Relaxed structures from a DFT study of an adlayer of CN on Mo(111)

They can include metastable forms and reference structures, such as a clean host or a free molecule. Learned potentials proposed many of the starting structures, and made any amorphous part.

A slab (C14Mo84N14), relaxed in rev-vdW-DF2 with the first 42 atoms held:
112
Lattice="11.7814 0 0 -5.8907 10.203 0 0 0 27.5" pbc="T T F"
Mo 9.257 0.486 6
Mo 1.683 1.943 6
Mo 5.891 3.401 6
Mo -1.683 4.859 6
Mo 2.525 6.316 6
Mo 6.732 7.774 6
Mo -0.841 9.231 6
Mo 6.732 0.972 6.909
Mo -0.841 2.429 6.909
Mo 3.366 3.887 6.909
Mo 7.574 5.344 6.909
Mo 0 6.802 6.909
Mo 4.208 8.26 6.909
Mo -3.366 9.717 6.909
Mo 0 0 7.818
Mo 4.208 1.458 7.818
Mo 8.415 2.915 7.818
Mo 0.842 4.373 7.818
Mo 5.049 5.83 7.818
Mo -2.525 7.288 7.818
Mo 1.683 8.745 7.818
Mo 9.257 0.486 8.727
Mo 1.683 1.943 8.727
Mo 5.891 3.401 8.727
Mo -1.683 4.859 8.727
Mo 2.525 6.316 8.727
Mo 6.732 7.774 8.727
Mo -0.841 9.231 8.727
Mo 6.732 0.972 9.636
Mo -0.841 2.429 9.636
Mo 3.366 3.887 9.636
Mo 7.574 5.344 9.636
Mo 0 6.802 9.636
Mo 4.208 8.26 9.636
Mo -3.366 9.717 9.636
Mo 0 0 10.545
Mo 4.208 1.458 10.545
Mo 8.415 2.915 10.545
Mo 0.842 4.373 10.545
Mo 5.049 5.83 10.545
Mo -2.525 7.288 10.545
Mo 1.683 8.745 10.545
Mo 1.683 1.95 11.443
Mo 5.899 3.406 11.351
Mo 9.252 0.495 11.457
Mo -1.696 4.861 11.459
Mo 2.528 6.324 11.457
Mo 6.737 7.766 11.464
Mo -0.856 9.214 11.471
Mo 6.746 0.953 12.315
Mo 3.362 3.888 12.341
Mo 7.582 5.358 12.349
Mo 0.009 6.793 12.447
Mo 4.211 8.275 12.439
Mo -3.374 9.698 12.435
Mo -0.828 2.433 12.461
Mo 4.207 1.443 13.25
Mo -0.003 0.01 13.267
Mo 8.415 2.898 13.344
Mo 0.839 4.375 13.27
Mo 5.042 5.86 13.288
Mo -2.553 7.269 13.333
Mo 1.663 8.761 13.304
Mo 5.931 3.388 13.891
Mo 9.195 0.531 14.226
Mo 1.763 1.965 14.211
Mo -1.754 4.865 14.191
Mo 2.594 6.269 14.218
Mo -0.82 9.261 14.243
Mo 6.718 7.714 14.253
Mo 6.593 1.171 15.02
Mo 3.546 3.829 14.966
Mo 7.36 5.213 15.063
Mo 0.057 6.776 15.145
Mo -3.419 9.73 15.118
Mo -0.697 2.403 15.194
Mo 4.176 8.372 15.156
C 5.252 2.845 15.91
N 5.599 4.16 15.883
Mo -2.545 7.17 16.1
N -1.347 4.139 16.227
C -1.218 5.475 16.203
N 1.771 6.356 16.234
Mo -5.831 10.131 16.208
C 9.838 1.047 16.327
C 2.038 1.287 16.32
N 1.12 2.263 16.32
Mo 8.689 2.817 16.284
Mo 1.106 4.383 16.339
Mo 4.837 6.068 16.348
C 2.948 7.006 16.254
C 6.015 7.844 16.335
N -4.468 8.26 16.322
C -0.492 8.524 16.278
Mo 1.537 8.999 16.264
N 3.479 9.988 16.289
N -1.606 9.281 16.386
Mo 4.181 1.13 16.48
C 7.374 1.533 17.016
N 6.512 0.607 17.101
C 8.286 5.696 17.066
C 2.99 4.414 17.174
N 7.97 4.525 17.183
N 3.885 4.95 17.789
C 0.552 4.472 18.331
C 1.774 8.482 18.273
C -5.838 10.2 18.274
C 3.89 1.716 18.434
N 0.055 0.008 19.448
N 0.057 4.524 19.392
N 1.976 8.111 19.366
N 3.724 2.032 19.553

A slab (C14Mo84N14), relaxed in rev-vdW-DF2 with the first 42 atoms held:
112
Lattice="11.7814 0 0 -5.8907 10.203 0 0 0 27.5" pbc="T T F"
Mo 9.257 0.486 6
Mo 1.683 1.943 6
Mo 5.891 3.401 6
Mo -1.683 4.859 6
Mo 2.525 6.316 6
Mo 6.732 7.774 6
Mo -0.841 9.231 6
Mo 6.732 0.972 6.909
Mo -0.841 2.429 6.909
Mo 3.366 3.887 6.909
Mo 7.574 5.344 6.909
Mo 0 6.802 6.909
Mo 4.208 8.26 6.909
Mo -3.366 9.717 6.909
Mo 0 0 7.818
Mo 4.208 1.458 7.818
Mo 8.415 2.915 7.818
Mo 0.842 4.373 7.818
Mo 5.049 5.83 7.818
Mo -2.525 7.288 7.818
Mo 1.683 8.745 7.818
Mo 9.257 0.486 8.727
Mo 1.683 1.943 8.727
Mo 5.891 3.401 8.727
Mo -1.683 4.859 8.727
Mo 2.525 6.316 8.727
Mo 6.732 7.774 8.727
Mo -0.841 9.231 8.727
Mo 6.732 0.972 9.636
Mo -0.841 2.429 9.636
Mo 3.366 3.887 9.636
Mo 7.574 5.344 9.636
Mo 0 6.802 9.636
Mo 4.208 8.26 9.636
Mo -3.366 9.717 9.636
Mo 0 0 10.545
Mo 4.208 1.458 10.545
Mo 8.415 2.915 10.545
Mo 0.842 4.373 10.545
Mo 5.049 5.83 10.545
Mo -2.525 7.288 10.545
Mo 1.683 8.745 10.545
Mo 5.898 3.407 11.348
Mo 1.686 1.948 11.445
Mo 9.253 0.495 11.459
Mo -1.694 4.862 11.456
Mo 2.527 6.323 11.458
Mo 6.737 7.768 11.461
Mo -0.853 9.215 11.469
Mo 6.746 0.951 12.319
Mo 3.36 3.886 12.339
Mo 7.582 5.36 12.349
Mo 4.204 8.274 12.437
Mo -3.371 9.697 12.441
Mo -0.826 2.431 12.46
Mo 0.006 6.799 12.456
Mo 4.211 1.435 13.249
Mo 0.002 0.007 13.267
Mo 8.414 2.898 13.345
Mo 0.84 4.369 13.265
Mo 5.038 5.861 13.288
Mo -2.553 7.272 13.325
Mo 1.67 8.761 13.303
Mo 5.925 3.389 13.885
Mo 9.193 0.533 14.23
Mo 1.773 1.958 14.219
Mo -1.751 4.871 14.191
Mo 2.578 6.254 14.228
Mo 6.707 7.714 14.246
Mo -0.828 9.275 14.258
Mo 6.588 1.186 15.034
Mo 3.543 3.834 14.964
Mo 7.352 5.215 15.06
Mo 0.043 6.814 15.145
Mo 4.165 8.368 15.149
Mo -0.696 2.409 15.182
Mo -3.424 9.701 15.164
C 5.26 2.836 15.899
N 5.592 4.158 15.879
Mo -2.604 7.15 16.07
N -1.334 4.154 16.228
C -1.231 5.494 16.196
N 1.756 6.36 16.238
Mo 5.92 10.127 16.204
C 9.841 1.057 16.326
C 2.019 1.283 16.329
N 1.106 2.267 16.315
Mo 8.698 2.834 16.264
Mo 1.095 4.387 16.323
Mo 4.816 6.057 16.349
C 2.933 7.007 16.264
C 5.987 7.833 16.329
N -4.496 8.241 16.318
N -0.434 8.549 16.276
Mo 1.569 9.032 16.262
N 3.474 9.997 16.283
C -1.563 9.294 16.363
Mo 4.133 1.135 16.509
C 7.407 1.553 17.024
N 6.58 0.605 17.123
C 8.255 5.689 17.094
C 2.985 4.404 17.163
N 7.961 4.513 17.193
N 3.875 4.927 17.796
C 0.548 4.484 18.319
C 1.858 8.504 18.262
C -5.843 10.189 18.271
C 3.854 1.603 18.498
N 0.049 0.002 19.444
N 0.062 4.54 19.384
N 2.055 8.121 19.351
N 3.71 1.9 19.625

A slab (C18Mo84N18), relaxed in rev-vdW-DF2 with the first 42 atoms held:
120
Lattice="11.7814 0 0 -5.8907 10.203 0 0 0 27.5" pbc="T T F"
Mo 9.257 0.486 6
Mo 1.683 1.943 6
Mo 5.891 3.401 6
Mo -1.683 4.859 6
Mo 2.525 6.316 6
Mo 6.732 7.774 6
Mo -0.841 9.231 6
Mo 6.732 0.972 6.909
Mo -0.841 2.429 6.909
Mo 3.366 3.887 6.909
Mo 7.574 5.344 6.909
Mo 0 6.802 6.909
Mo 4.208 8.26 6.909
Mo -3.366 9.717 6.909
Mo 0 0 7.818
Mo 4.208 1.458 7.818
Mo 8.415 2.915 7.818
Mo 0.842 4.373 7.818
Mo 5.049 5.83 7.818
Mo -2.525 7.288 7.818
Mo 1.683 8.745 7.818
Mo 9.257 0.486 8.727
Mo 1.683 1.943 8.727
Mo 5.891 3.401 8.727
Mo -1.683 4.859 8.727
Mo 2.525 6.316 8.727
Mo 6.732 7.774 8.727
Mo -0.841 9.231 8.727
Mo 6.732 0.972 9.636
Mo -0.841 2.429 9.636
Mo 3.366 3.887 9.636
Mo 7.574 5.344 9.636
Mo 0 6.802 9.636
Mo 4.208 8.26 9.636
Mo -3.366 9.717 9.636
Mo 0 0 10.545
Mo 4.208 1.458 10.545
Mo 8.415 2.915 10.545
Mo 0.842 4.373 10.545
Mo 5.049 5.83 10.545
Mo -2.525 7.288 10.545
Mo 1.683 8.745 10.545
Mo 9.264 0.487 11.443
Mo 6.716 7.763 11.408
Mo -0.843 9.252 11.371
Mo 1.675 1.948 11.458
Mo 5.901 3.414 11.479
Mo -1.666 4.842 11.453
Mo 2.529 6.307 11.479
Mo -0.029 6.785 12.317
Mo 6.75 0.98 12.357
Mo -0.835 2.414 12.432
Mo 3.381 3.853 12.43
Mo 7.572 5.321 12.45
Mo 4.21 8.259 12.422
Mo -3.389 9.717 12.384
Mo -2.499 7.286 13.228
Mo 1.675 8.741 13.211
Mo 4.226 1.474 13.29
Mo 8.434 2.89 13.277
Mo 0.852 4.396 13.341
Mo 5.023 5.839 13.341
Mo 5.868 10.172 13.352
Mo 6.788 7.83 14.004
Mo -0.917 9.288 13.952
Mo 1.724 1.81 14.135
Mo 2.41 6.356 14.1
Mo 9.244 0.422 14.17
Mo 5.978 3.273 14.244
Mo -1.662 4.894 14.21
Mo -0.066 6.987 14.988
Mo 6.699 0.741 15.11
Mo -0.857 2.442 15.131
Mo 3.378 4.026 15.128
Mo 7.561 5.439 15.095
Mo -3.166 9.476 15.303
N 4.105 5.962 15.36
Mo 4.908 8.705 15.741
C 3.603 7.115 15.916
C -3.945 7.591 15.914
N 0.03 9.085 15.902
N 6.53 7.202 16.003
C -1.219 8.613 16.027
C 0.975 2.204 16.117
N 2.237 2.667 16.091
C 5.202 3.591 16.224
Mo 2.114 8.444 16.194
C 3.408 10.172 16.216
N 9.574 1.295 16.326
C -1.423 4.144 16.263
N 6.423 4.109 16.3
N -2.432 5.017 16.309
Mo 8.341 2.978 16.385
Mo 4.129 1.866 16.451
Mo 0.71 4.51 16.555
C 1.002 6.744 16.863
Mo -0.07 0.688 17.017
Mo -2.208 7.051 16.988
C 7.042 1.631 17.105
N -0.195 6.328 17.14
N 3.025 0.273 17.207
N 5.914 1.21 17.201
C 1.813 0.218 17.306
Mo 5.212 6.147 17.261
C 2.39 5.012 17.695
N 3.48 5.339 18.04
N 5.252 9.142 17.992
C 5.056 7.957 18.073
C 0.159 3.22 18.203
C 2.07 8.917 18.226
N -3.696 6.444 18.292
C 3.868 2.434 18.448
C 8.561 3.331 18.415
C 6.934 6.161 18.37
N -0.146 2.147 18.605
C -1.66 8.249 18.575
N 2.132 9.222 19.357
N 8.745 3.564 19.549
N -1.332 8.942 19.462
N 3.665 2.692 19.57

A slab (C18Mo84N18), relaxed in rev-vdW-DF2 with the first 42 atoms held:
120
Lattice="11.7814 0 0 -5.8907 10.203 0 0 0 27.5" pbc="T T F"
Mo 9.257 0.486 6
Mo 1.683 1.943 6
Mo 5.891 3.401 6
Mo -1.683 4.859 6
Mo 2.525 6.316 6
Mo 6.732 7.774 6
Mo -0.841 9.231 6
Mo 6.732 0.972 6.909
Mo -0.841 2.429 6.909
Mo 3.366 3.887 6.909
Mo 7.574 5.344 6.909
Mo 0 6.802 6.909
Mo 4.208 8.26 6.909
Mo -3.366 9.717 6.909
Mo 0 0 7.818
Mo 4.208 1.458 7.818
Mo 8.415 2.915 7.818
Mo 0.842 4.373 7.818
Mo 5.049 5.83 7.818
Mo -2.525 7.288 7.818
Mo 1.683 8.745 7.818
Mo 9.257 0.486 8.727
Mo 1.683 1.943 8.727
Mo 5.891 3.401 8.727
Mo -1.683 4.859 8.727
Mo 2.525 6.316 8.727
Mo 6.732 7.774 8.727
Mo -0.841 9.231 8.727
Mo 6.732 0.972 9.636
Mo -0.841 2.429 9.636
Mo 3.366 3.887 9.636
Mo 7.574 5.344 9.636
Mo 0 6.802 9.636
Mo 4.208 8.26 9.636
Mo -3.366 9.717 9.636
Mo 0 0 10.545
Mo 4.208 1.458 10.545
Mo 8.415 2.915 10.545
Mo 0.842 4.373 10.545
Mo 5.049 5.83 10.545
Mo -2.525 7.288 10.545
Mo 1.683 8.745 10.545
Mo 9.274 0.492 11.426
Mo 6.721 7.763 11.404
Mo -0.841 9.255 11.38
Mo 1.682 1.953 11.459
Mo 5.901 3.413 11.481
Mo -1.669 4.845 11.462
Mo 2.527 6.301 11.48
Mo -0.035 6.789 12.322
Mo 6.75 0.985 12.372
Mo -0.832 2.424 12.41
Mo 3.379 3.852 12.444
Mo 7.571 5.317 12.45
Mo 4.214 8.243 12.404
Mo -3.383 9.717 12.391
Mo -2.5 7.297 13.24
Mo 1.683 8.735 13.199
Mo 4.229 1.476 13.309
Mo 8.434 2.884 13.294
Mo 5.016 5.832 13.341
Mo 5.889 10.173 13.333
Mo 0.841 4.395 13.357
Mo 6.759 7.814 13.993
Mo -0.9 9.318 13.97
Mo 9.267 0.408 14.088
Mo 1.719 1.827 14.143
Mo 2.406 6.357 14.107
Mo 5.987 3.275 14.241
Mo -1.682 4.9 14.225
Mo -0.072 6.996 14.983
Mo -0.895 2.453 15.102
Mo 7.544 5.442 15.095
Mo 6.809 0.721 15.18
Mo 3.38 4.025 15.171
Mo -3.179 9.468 15.294
N 4.098 5.978 15.358
Mo 4.872 8.752 15.699
C 3.594 7.126 15.938
C -3.985 7.599 15.904
N 0.02 9.082 15.922
N 6.488 7.223 16.005
C -1.239 8.638 16.035
C 9.052 0.094 16.105
C 0.947 2.192 16.108
N 2.213 2.656 16.099
C 5.203 3.61 16.217
Mo 2.068 8.431 16.189
C -1.441 4.14 16.282
N 6.429 4.103 16.307
N -2.451 5.024 16.324
Mo 4.117 1.827 16.448
N 9.619 1.281 16.523
Mo 8.371 3.005 16.455
Mo 0.684 4.507 16.545
C 0.982 6.733 16.856
Mo -0.136 0.715 16.972
Mo -2.238 7.063 16.961
N -0.218 6.326 17.136
C 2.901 0.377 17.22
N 5.923 1.223 17.224
C 7.039 1.678 17.177
Mo 5.187 6.167 17.259
N 1.759 0.027 17.396
C 2.377 4.997 17.674
N 5.127 9.177 17.935
N 3.466 5.325 18.025
C 4.99 7.988 18.044
C 0.159 3.206 18.192
C 2.075 8.856 18.229
N -3.719 6.474 18.287
C 3.851 2.401 18.443
C 6.911 6.2 18.377
C 8.601 3.379 18.477
C -1.733 8.33 18.517
N -0.139 2.137 18.611
N -1.455 9.105 19.351
N 2.111 9.148 19.364
N 3.674 2.694 19.561
N 8.784 3.639 19.605

A slab (C19Mo84N19), relaxed in rev-vdW-DF2 with the first 42 atoms held:
122
Lattice="11.7814 0 0 -5.8907 10.203 0 0 0 27.5" pbc="T T F"
Mo 9.257 0.486 6
Mo 1.683 1.943 6
Mo 5.891 3.401 6
Mo -1.683 4.859 6
Mo 2.525 6.316 6
Mo 6.732 7.774 6
Mo -0.841 9.231 6
Mo 6.732 0.972 6.909
Mo -0.841 2.429 6.909
Mo 3.366 3.887 6.909
Mo 7.574 5.344 6.909
Mo 0 6.802 6.909
Mo 4.208 8.26 6.909
Mo -3.366 9.717 6.909
Mo 0 0 7.818
Mo 4.208 1.458 7.818
Mo 8.415 2.915 7.818
Mo 0.842 4.373 7.818
Mo 5.049 5.83 7.818
Mo -2.525 7.288 7.818
Mo 1.683 8.745 7.818
Mo 9.257 0.486 8.727
Mo 1.683 1.943 8.727
Mo 5.891 3.401 8.727
Mo -1.683 4.859 8.727
Mo 2.525 6.316 8.727
Mo 6.732 7.774 8.727
Mo -0.841 9.231 8.727
Mo 6.732 0.972 9.636
Mo -0.841 2.429 9.636
Mo 3.366 3.887 9.636
Mo 7.574 5.344 9.636
Mo 0 6.802 9.636
Mo 4.208 8.26 9.636
Mo -3.366 9.717 9.636
Mo 0 0 10.545
Mo 4.208 1.458 10.545
Mo 8.415 2.915 10.545
Mo 0.842 4.373 10.545
Mo 5.049 5.83 10.545
Mo -2.525 7.288 10.545
Mo 1.683 8.745 10.545
Mo 9.271 0.49 11.445
Mo 6.717 7.765 11.399
Mo -0.846 9.252 11.369
Mo 1.674 1.951 11.464
Mo 5.894 3.409 11.474
Mo -1.669 4.84 11.45
Mo 2.529 6.307 11.474
Mo -0.031 6.788 12.301
Mo 6.758 0.98 12.351
Mo 3.372 3.849 12.436
Mo 7.574 5.314 12.437
Mo 4.208 8.258 12.423
Mo -3.397 9.733 12.383
Mo -0.824 2.417 12.459
Mo -2.498 7.285 13.23
Mo 1.683 8.745 13.204
Mo 4.212 1.476 13.289
Mo 8.435 2.89 13.275
Mo 0.852 4.391 13.321
Mo 5.017 5.802 13.329
Mo 5.878 10.19 13.351
Mo -0.925 9.31 13.942
Mo 6.791 7.826 13.973
Mo 2.397 6.338 14.093
Mo 9.264 0.436 14.191
Mo 1.73 1.861 14.214
Mo 5.975 3.261 14.237
Mo -1.666 4.887 14.213
Mo -0.063 7.01 14.949
Mo 6.711 0.735 15.089
Mo 7.546 5.424 15.072
Mo -0.824 2.444 15.208
Mo 3.361 4.031 15.306
N 4.13 5.981 15.27
Mo -3.179 9.478 15.299
Mo 4.918 8.7 15.675
C 3.648 7.104 15.891
C -3.942 7.59 15.885
N 0.045 9.083 15.878
N 6.538 7.173 15.962
C -1.212 8.633 16.013
N 2.277 2.504 16.122
C 5.219 3.533 16.213
Mo 2.14 8.437 16.178
C 3.482 10.153 16.245
N 9.585 1.29 16.306
C 0.979 2.212 16.329
N 6.441 4.069 16.311
C -1.48 4.154 16.296
N -2.472 5.037 16.3
Mo 4.162 1.778 16.447
Mo 8.333 2.962 16.373
Mo 0.626 4.604 16.439
C 1.008 6.765 16.829
Mo -2.208 7.08 16.984
Mo -0.093 0.586 17.107
C 7.072 1.584 17.105
N -0.22 6.4 17.053
N 3.017 0.233 17.237
N 5.956 1.138 17.211
Mo 5.298 6.002 17.17
C 1.812 0.182 17.391
C 2.442 4.912 17.363
N 3.528 5.154 17.806
N 5.329 8.956 17.906
C 5.083 7.795 18.049
C 2.112 8.884 18.21
C 6.977 6.088 18.32
N -3.68 6.472 18.281
C 3.958 2.396 18.432
C 8.461 3.336 18.401
C 0.283 4.205 18.458
C -1.619 8.265 18.561
C -0.596 1.136 19.004
N 2.185 9.161 19.347
N -1.253 8.963 19.43
N 3.836 2.718 19.549
N 8.464 3.613 19.541
N 0.126 4.173 19.617
N 10.816 1.354 20.098

A slab (C19Mo84N19), relaxed in rev-vdW-DF2 with the first 42 atoms held:
122
Lattice="11.7814 0 0 -5.8907 10.203 0 0 0 27.5" pbc="T T F"
Mo 9.257 0.486 6
Mo 1.683 1.943 6
Mo 5.891 3.401 6
Mo -1.683 4.859 6
Mo 2.525 6.316 6
Mo 6.732 7.774 6
Mo -0.841 9.231 6
Mo 6.732 0.972 6.909
Mo -0.841 2.429 6.909
Mo 3.366 3.887 6.909
Mo 7.574 5.344 6.909
Mo 0 6.802 6.909
Mo 4.208 8.26 6.909
Mo -3.366 9.717 6.909
Mo 0 0 7.818
Mo 4.208 1.458 7.818
Mo 8.415 2.915 7.818
Mo 0.842 4.373 7.818
Mo 5.049 5.83 7.818
Mo -2.525 7.288 7.818
Mo 1.683 8.745 7.818
Mo 9.257 0.486 8.727
Mo 1.683 1.943 8.727
Mo 5.891 3.401 8.727
Mo -1.683 4.859 8.727
Mo 2.525 6.316 8.727
Mo 6.732 7.774 8.727
Mo -0.841 9.231 8.727
Mo 6.732 0.972 9.636
Mo -0.841 2.429 9.636
Mo 3.366 3.887 9.636
Mo 7.574 5.344 9.636
Mo 0 6.802 9.636
Mo 4.208 8.26 9.636
Mo -3.366 9.717 9.636
Mo 0 0 10.545
Mo 4.208 1.458 10.545
Mo 8.415 2.915 10.545
Mo 0.842 4.373 10.545
Mo 5.049 5.83 10.545
Mo -2.525 7.288 10.545
Mo 1.683 8.745 10.545
Mo 9.27 0.485 11.447
Mo -1.669 4.838 11.448
Mo 6.715 7.766 11.41
Mo -0.85 9.256 11.372
Mo 1.678 1.945 11.462
Mo 5.891 3.411 11.481
Mo 2.528 6.309 11.467
Mo 6.746 0.982 12.343
Mo -0.038 6.794 12.298
Mo 3.374 3.852 12.44
Mo 7.581 5.316 12.429
Mo 4.211 8.256 12.421
Mo -3.398 9.733 12.406
Mo -0.83 2.411 12.453
Mo -2.497 7.283 13.234
Mo 1.668 8.754 13.197
Mo 4.204 1.485 13.32
Mo 8.436 2.882 13.269
Mo 0.846 4.373 13.308
Mo 5.017 5.824 13.347
Mo 5.877 10.176 13.354
Mo -0.938 9.308 13.947
Mo 6.806 7.799 14.007
Mo 2.387 6.335 14.068
Mo 9.243 0.433 14.194
Mo 1.712 1.856 14.206
Mo 5.987 3.287 14.229
Mo -1.648 4.888 14.205
Mo 7.569 5.407 15.045
Mo -0.056 7.019 14.95
Mo 6.686 0.751 15.071
Mo -0.826 2.42 15.202
Mo 3.342 4.04 15.254
N 4.1 5.99 15.284
Mo -3.198 9.423 15.393
Mo 4.937 8.68 15.614
C 3.606 7.144 15.779
N 0.05 9.1 15.877
N 6.459 7.04 16.003
C -4.069 7.55 16.003
C -1.208 8.664 16.032
N 2.251 2.53 16.136
C 5.196 3.62 16.166
Mo 2.151 8.461 16.166
N 9.611 1.266 16.303
C 0.966 2.163 16.31
Mo 8.354 2.943 16.345
N 6.47 4.084 16.331
C -1.443 4.158 16.268
N -2.455 5.023 16.277
C 3.526 10.13 16.256
Mo 0.665 4.596 16.383
Mo 4.174 1.819 16.46
C 0.991 6.802 16.839
Mo -2.217 7.087 16.899
Mo -0.082 0.498 17.079
C 7.082 1.577 17.068
N -0.205 6.38 17.066
N 5.965 1.129 17.187
N 3.041 0.323 17.325
C 2.456 5.106 17.305
C 1.839 0.177 17.429
Mo 5.345 5.623 17.461
N 5.388 8.774 17.85
N 3.357 5.572 17.946
C 5.206 7.617 18.073
C 2.16 8.863 18.21
C 4.537 2.958 18.254
N -3.579 6.383 18.343
C 8.556 3.269 18.38
C 0.459 4.079 18.395
C 7.111 5.953 18.444
C -1.654 8.252 18.51
N 5.037 3.901 18.764
C 11.153 0.973 18.986
N -1.313 8.943 19.393
N 2.217 9.102 19.357
N 8.619 3.506 19.527
N 0.444 3.883 19.549
N 10.777 1.153 20.084

A slab (C19Mo84N19), relaxed in rev-vdW-DF2 with the first 42 atoms held:
122
Lattice="11.7814 0 0 -5.8907 10.203 0 0 0 27.5" pbc="T T F"
Mo 9.257 0.486 6
Mo 1.683 1.943 6
Mo 5.891 3.401 6
Mo -1.683 4.859 6
Mo 2.525 6.316 6
Mo 6.732 7.774 6
Mo -0.841 9.231 6
Mo 6.732 0.972 6.909
Mo -0.841 2.429 6.909
Mo 3.366 3.887 6.909
Mo 7.574 5.344 6.909
Mo 0 6.802 6.909
Mo 4.208 8.26 6.909
Mo -3.366 9.717 6.909
Mo 0 0 7.818
Mo 4.208 1.458 7.818
Mo 8.415 2.915 7.818
Mo 0.842 4.373 7.818
Mo 5.049 5.83 7.818
Mo -2.525 7.288 7.818
Mo 1.683 8.745 7.818
Mo 9.257 0.486 8.727
Mo 1.683 1.943 8.727
Mo 5.891 3.401 8.727
Mo -1.683 4.859 8.727
Mo 2.525 6.316 8.727
Mo 6.732 7.774 8.727
Mo -0.841 9.231 8.727
Mo 6.732 0.972 9.636
Mo -0.841 2.429 9.636
Mo 3.366 3.887 9.636
Mo 7.574 5.344 9.636
Mo 0 6.802 9.636
Mo 4.208 8.26 9.636
Mo -3.366 9.717 9.636
Mo 0 0 10.545
Mo 4.208 1.458 10.545
Mo 8.415 2.915 10.545
Mo 0.842 4.373 10.545
Mo 5.049 5.83 10.545
Mo -2.525 7.288 10.545
Mo 1.683 8.745 10.545
Mo 9.27 0.488 11.422
Mo -1.676 4.842 11.426
Mo 6.718 7.763 11.427
Mo -0.845 9.261 11.381
Mo 1.672 1.943 11.46
Mo 5.897 3.41 11.485
Mo 2.528 6.31 11.475
Mo -0.035 6.814 12.305
Mo 6.754 0.99 12.373
Mo -0.835 2.403 12.43
Mo 3.383 3.857 12.43
Mo 4.223 8.235 12.413
Mo -3.39 9.728 12.397
Mo 7.564 5.321 12.455
Mo -2.499 7.302 13.22
Mo 1.664 8.732 13.2
Mo 4.208 1.487 13.288
Mo 8.43 2.892 13.318
Mo 0.861 4.397 13.292
Mo 5.011 5.811 13.344
Mo 5.889 10.157 13.359
Mo -0.907 9.355 13.979
Mo 9.267 0.37 14.085
Mo -1.631 4.92 14.102
Mo 2.391 6.344 14.108
Mo 6.804 7.809 14.054
Mo 1.701 1.849 14.176
Mo 5.978 3.269 14.25
Mo -0.045 7.047 14.982
Mo -0.905 2.462 15.144
Mo 7.532 5.42 15.117
Mo 6.765 0.756 15.164
Mo 3.336 4.032 15.239
N 4.115 5.989 15.301
Mo -3.2 9.435 15.338
Mo 4.888 8.744 15.693
C 3.641 7.116 15.937
N 0.048 9.13 15.926
N 6.455 7.148 16.044
N 9.439 1.348 16.083
N 2.219 2.515 16.061
N -2.426 5.129 16.08
C -4.057 7.601 16.11
C -1.207 8.692 16.055
C 9.239 0.015 16.163
C 5.17 3.553 16.21
C -1.481 4.194 16.196
Mo 2.121 8.461 16.19
C 0.901 2.294 16.266
N 6.386 4.103 16.317
Mo 0.605 4.601 16.326
Mo 4.098 1.806 16.424
Mo 8.336 3.106 16.807
C 1.001 6.81 16.889
Mo -2.229 7.113 16.879
Mo -0.171 0.656 17.044
N -0.195 6.387 17.082
N 2.933 0.258 17.239
N 5.899 1.201 17.224
C 2.365 4.96 17.23
C 6.977 1.729 17.328
Mo 5.091 6.068 17.31
C 1.724 0.261 17.381
N 3.38 5.287 17.8
N 5.23 9.073 17.962
C 5.047 7.902 18.11
C 2.069 9.001 18.205
C 8.31 4.712 18.256
C 3.823 2.445 18.392
N 9.525 2.368 18.398
C 0.353 4.104 18.358
N -3.107 5.82 18.419
C 10.489 1.7 18.496
C -1.754 8.245 18.541
C 5.778 5.417 19.133
N 2.112 9.391 19.31
N 3.633 2.752 19.504
N 0.258 3.912 19.508
N -1.462 8.909 19.462
N 6.115 5.007 20.182
